Relaxed point defects in RbAgIn (P21/m)

Each is one defect in a periodic cell, named by the atoms that it adds and removes. Nearby atoms may have rearranged, and its site needn't be the most stable one. Unless it was free, the lattice is the bulk crystal's, which may come from another functional.

One Ag vacancy (Ag15In16Rb16), relaxed in r2SCAN:
47
Lattice="-10.05 0 -8.047 10.5323 -9.7416 -0.1046 -10.5323 -9.7416 0.1046" pbc="T T T"
Ag -3.876 -11.016 -8.096
Ag -3.876 -6.032 -8.096
Ag -9.189 -15.838 -8.039
Ag -14.455 -10.95 -7.953
Ag -14.455 -6.098 -7.953
Ag -9.189 -1.21 -8.039
In -1.267 -10.968 -7.054
In -6.498 -10.741 -7.099
In -6.498 -6.306 -7.099
In -6.551 -15.783 -7.033
In -11.794 -10.929 -6.973
In -11.794 -6.119 -6.973
In -11.799 -15.821 -6.949
In -17.083 -11.006 -6.929
Rb -3.792 -8.524 -5.456
Rb -3.687 -13.388 -5.351
Rb 1.604 -8.524 -5.4
Rb -3.687 -3.66 -5.351
Rb -8.912 -13.323 -5.322
Rb -8.912 -3.725 -5.322
Rb -14.24 -8.524 -5.227
Rb -9.053 -8.524 -5.212
Rb 4.191 -10.936 -2.854
Rb -1.149 -15.826 -2.79
Rb -6.316 -10.944 -2.759
Rb -1.049 -10.939 -2.843
Rb -6.316 -6.104 -2.759
Rb -1.049 -6.109 -2.843
Rb -6.342 -15.854 -2.75
Rb -11.681 -10.964 -2.686
In 1.77 -13.422 -1.174
In 1.77 -3.626 -1.174
In -3.501 -13.331 -1.115
In -3.468 -8.524 -1.076
In 6.931 -8.524 -1.122
In -3.501 -3.717 -1.115
In -8.76 -8.524 -1.04
In 1.983 -8.524 -0.918
Ag -0.875 -18.266 -0.058
Ag -0.862 -13.38 -0.075
Ag 4.385 -13.316 -0.101
Ag -0.78 -8.524 -0.111
Ag -0.862 -3.667 -0.075
Ag -6.148 -13.473 0.004
Ag 0.893 -10.981 -0.015
Ag -6.122 -8.524 0.012
Ag 0.893 -6.067 -0.015

One In vacancy (Ag16In15Rb16), relaxed in r2SCAN:
47
Lattice="-10.05 0 -8.047 10.5323 -9.7416 -0.1046 -10.5323 -9.7416 0.1046" pbc="T T T"
Ag -3.848 -11.019 -8.099
Ag -3.848 -6.029 -8.099
Ag -14.408 -10.947 -7.994
Ag -14.408 -6.101 -7.994
In -6.525 -15.825 -7.08
In -11.743 -10.878 -7.05
In -6.463 -10.869 -7.075
In -1.242 -10.943 -7.07
In -11.743 -6.171 -7.05
In -6.463 -6.179 -7.075
In -11.775 -15.847 -6.965
In -17.057 -10.965 -6.976
Rb -3.811 -8.524 -5.487
Rb 1.596 -8.524 -5.457
Rb -3.665 -13.455 -5.391
Rb -8.901 -13.354 -5.355
Rb -8.901 -3.694 -5.355
Rb -3.665 -3.593 -5.391
Rb -14.224 -8.524 -5.217
Rb -9.087 -8.524 -5.181
Rb -1.084 -11.003 -2.884
Rb -1.084 -6.046 -2.884
Rb -1.105 -15.822 -2.816
Rb -6.27 -10.954 -2.8
Rb 4.126 -10.844 -2.756
Rb -6.27 -6.094 -2.8
Rb -6.406 -15.946 -2.651
Rb -11.637 -10.968 -2.712
In -3.487 -13.353 -1.16
In 1.782 -13.42 -1.219
In -3.487 -3.695 -1.16
In 1.782 -3.629 -1.219
In 7.018 -8.524 -1.124
In -8.663 -8.524 -1.03
In -3.295 -8.524 -1.046
Ag 4.412 -13.37 -0.155
Ag -0.537 -8.524 -0.218
Ag 2.371 -8.524 -0.183
Ag -0.791 -18.266 -0.098
Ag -6.12 -13.42 -0.05
Ag -0.853 -13.381 -0.105
Ag 0.962 -10.972 -0.079
Ag 0.962 -6.076 -0.079
Ag -0.853 -3.668 -0.105
Ag 0.884 -15.827 -0.017
Ag -5.999 -8.524 -0.041
Ag 0.884 -1.222 -0.017
